Relaxed structures: Fm-3m Cu(111) on I4/mmm Sr4P2O(101)

8 cells of Cu(111) on 1 of Sr4P2O(101), with [10-1] along [010]; the film is strained by −4.8% and −5.0% in the plane and +2.9% along its normal. The learned potential PET-MAD placed the film on the substrate, for up to three pairs of terminations. DFT then relaxed up to 6 Å on each side of the interface, with the rest of the substrate held and the rest of the film rigid, and the same atoms of each slab alone.

The interface (Cu48O5P10Sr20), relaxed in r2SCAN+rVV10:
83
Lattice="4.796 0 0 -2.398 8.3265 0 0 0 48" pbc="T T F"
Sr 2.393 6.709 6.81
O -0.005 7.309 6.961
Sr 2.392 1.104 8.092
P 2.398 4.094 8.71
Sr 0 5.967 9.007
P 2.393 8.296 9.728
Sr -0.002 2.881 10.713
O 0 5.609 11.432
Sr 2.397 5.599 11.431
Sr 0 8.198 12.221
P 2.398 2.771 13.093
Sr 0 4.834 13.713
P 2.398 6.898 14.334
Sr 0 1.471 15.206
O 0 4.144 16.01
Sr 2.398 4.144 16.01
Sr 0 6.816 16.813
P 2.398 1.39 17.685
Sr 0 3.453 18.306
P 2.398 5.516 18.927
Sr 0 0.09 19.799
O 0 2.762 20.602
Sr 2.398 2.762 20.602
Sr 0 5.435 21.406
P 2.398 0.008 22.278
Sr 0 2.072 22.899
P 2.399 4.162 23.457
Sr 2.4 7.088 24.323
Sr 2.402 1.374 25.202
O 0.005 1.573 25.305
Sr 0 4.082 25.763
P -0.004 7.015 26.538
Sr 0.016 0.953 27.733
P 2.416 2.958 27.904
Sr 2.388 5.899 28.16
Cu 1.223 3.336 29.876
Cu 3.632 3.34 29.866
Cu 2.43 1.234 30.445
Cu 0.031 1.232 30.643
Cu -1.168 7.462 30.721
Cu 1.23 7.462 30.725
Cu 0.029 5.317 30.881
Cu 2.429 5.304 31.006
Cu 0.034 3.095 32.135
Cu 2.433 3.046 32.165
Cu 1.246 0.952 32.734
Cu 3.618 0.95 32.738
Cu 0.031 7.137 32.863
Cu 2.431 7.153 32.88
Cu -1.165 5.004 33.066
Cu 1.226 5.006 33.065
Cu 1.226 2.681 34.517
Cu 3.627 2.679 34.52
Cu 0.03 0.589 34.926
Cu 2.426 0.589 34.948
Cu -1.169 6.795 34.994
Cu 1.226 6.794 34.997
Cu 0.027 4.674 35.111
Cu 2.426 4.681 35.112
Cu 0.018 1.946 37.09
Cu 2.416 1.946 37.09
Cu 1.217 4.027 37.09
Cu 3.615 4.027 37.09
Cu 0.018 6.109 37.09
Cu 2.416 6.109 37.09
Cu -1.181 8.191 37.09
Cu 1.217 8.191 37.09
Cu 1.212 1.242 39.184
Cu 3.61 1.242 39.184
Cu 0.013 3.324 39.184
Cu 2.411 3.324 39.184
Cu -1.186 5.406 39.184
Cu 1.212 5.406 39.184
Cu 0.013 7.487 39.184
Cu 2.411 7.487 39.184
Cu 0.014 0.547 41.287
Cu 2.412 0.547 41.287
Cu 1.213 2.629 41.287
Cu 3.611 2.629 41.287
Cu 0.014 4.711 41.287
Cu 2.412 4.711 41.287
Cu -1.185 6.792 41.287
Cu 1.213 6.792 41.287

The strained slab of Fm-3m Cu(111) alone (Cu48), relaxed in r2SCAN+rVV10:
48
Lattice="4.796 0 0 -2.398 8.3265 0 0 0 24" pbc="T T F"
Cu 0.065 1.883 6.711
Cu 2.463 1.883 6.711
Cu -1.134 3.964 6.711
Cu 1.264 3.964 6.711
Cu 0.065 6.046 6.711
Cu 2.463 6.046 6.711
Cu -1.134 8.128 6.711
Cu 1.264 8.128 6.711
Cu 1.259 1.196 8.814
Cu 3.657 1.196 8.814
Cu 0.06 3.277 8.814
Cu 2.458 3.277 8.814
Cu -1.139 5.359 8.814
Cu 1.259 5.359 8.814
Cu 0.06 7.441 8.814
Cu 2.458 7.441 8.814
Cu 0.052 0.517 10.93
Cu 2.45 0.517 10.93
Cu 1.251 2.599 10.93
Cu 3.649 2.599 10.93
Cu 0.052 4.681 10.93
Cu 2.45 4.681 10.93
Cu -1.147 6.762 10.93
Cu 1.251 6.762 10.93
Cu 0.036 1.904 13.045
Cu 2.434 1.904 13.045
Cu 1.235 3.986 13.045
Cu 3.633 3.986 13.045
Cu 0.036 6.067 13.045
Cu 2.434 6.067 13.045
Cu -1.163 8.149 13.045
Cu 1.235 8.149 13.045
Cu 1.23 1.2 15.139
Cu 3.628 1.2 15.139
Cu 0.031 3.282 15.139
Cu 2.429 3.282 15.139
Cu -1.168 5.364 15.139
Cu 1.23 5.364 15.139
Cu 0.031 7.445 15.139
Cu 2.429 7.445 15.139
Cu 0.032 0.505 17.242
Cu 2.43 0.505 17.242
Cu 1.231 2.587 17.242
Cu 3.629 2.587 17.242
Cu 0.032 4.669 17.242
Cu 2.43 4.669 17.242
Cu -1.167 6.75 17.242
Cu 1.231 6.75 17.242

The interface (Cu48O5P10Sr20), relaxed in r2SCAN+rVV10:
83
Lattice="4.796 0 0 -2.398 8.3265 0 0 0 48" pbc="T T F"
Sr 2.384 1.209 6.726
P 2.399 3.919 7.413
Sr 0.002 5.806 7.356
P 2.385 8.236 8.172
Sr -0.004 2.813 9.32
O -0.002 5.59 9.845
Sr 2.397 5.558 9.906
Sr -0.002 8.115 10.666
P 2.398 2.771 11.589
Sr 0 4.834 12.21
P 2.398 6.898 12.83
Sr 0 1.471 13.702
O 0 4.144 14.506
Sr 2.398 4.144 14.506
Sr 0 6.816 15.31
P 2.398 1.39 16.182
Sr 0 3.453 16.802
P 2.398 5.516 17.423
Sr 0 0.09 18.295
O 0 2.762 19.099
Sr 2.398 2.762 19.099
Sr 0 5.435 19.902
P 2.398 0.008 20.774
Sr 0 2.072 21.395
P 2.398 4.135 22.016
Sr 2.398 7.035 22.888
O 0.009 1.162 23.629
Sr 2.407 1.348 23.64
Sr 0.011 4.141 24.5
P 0.021 7 25.501
Sr 0.021 0.825 26.005
P 2.414 2.902 26.241
Sr 2.413 5.739 27.444
Sr 2.43 0.498 28.184
O 2.431 8.099 28.259
Cu 2.471 7.953 30.201
Cu 0.088 3.782 30.729
Cu 2.486 3.777 30.716
Cu -1.107 5.867 30.725
Cu 1.28 5.867 30.743
Cu 1.279 1.693 30.882
Cu 3.689 1.695 30.876
Cu 0.077 7.924 30.96
Cu 2.506 6.615 32.764
Cu 1.292 0.339 32.932
Cu 3.72 0.335 32.917
Cu 0.104 2.441 32.922
Cu 2.504 2.429 32.928
Cu -1.098 4.506 32.856
Cu 1.311 4.506 32.865
Cu 0.108 6.561 32.94
Cu 0.128 1.022 35.026
Cu 2.527 1.014 35.02
Cu 1.328 3.103 35.02
Cu 3.723 3.105 35.02
Cu 0.128 5.173 35.009
Cu 2.526 5.187 34.971
Cu -1.075 7.258 35.008
Cu 1.334 7.256 35.002
Cu 1.357 1.71 37.124
Cu 3.756 1.71 37.124
Cu 0.159 3.792 37.124
Cu 2.557 3.792 37.124
Cu -1.04 5.874 37.124
Cu 1.357 5.874 37.124
Cu -2.239 7.955 37.124
Cu 0.159 7.955 37.124
Cu 1.352 0.332 39.218
Cu 3.75 0.332 39.218
Cu 0.153 2.414 39.218
Cu 2.551 2.414 39.218
Cu -1.046 4.496 39.218
Cu 1.352 4.496 39.218
Cu 0.153 6.577 39.218
Cu 2.551 6.577 39.218
Cu 0.154 1.028 41.321
Cu 2.552 1.028 41.321
Cu 1.353 3.109 41.321
Cu 3.751 3.109 41.321
Cu 0.154 5.191 41.321
Cu 2.552 5.191 41.321
Cu -1.045 7.272 41.321
Cu 1.353 7.272 41.321
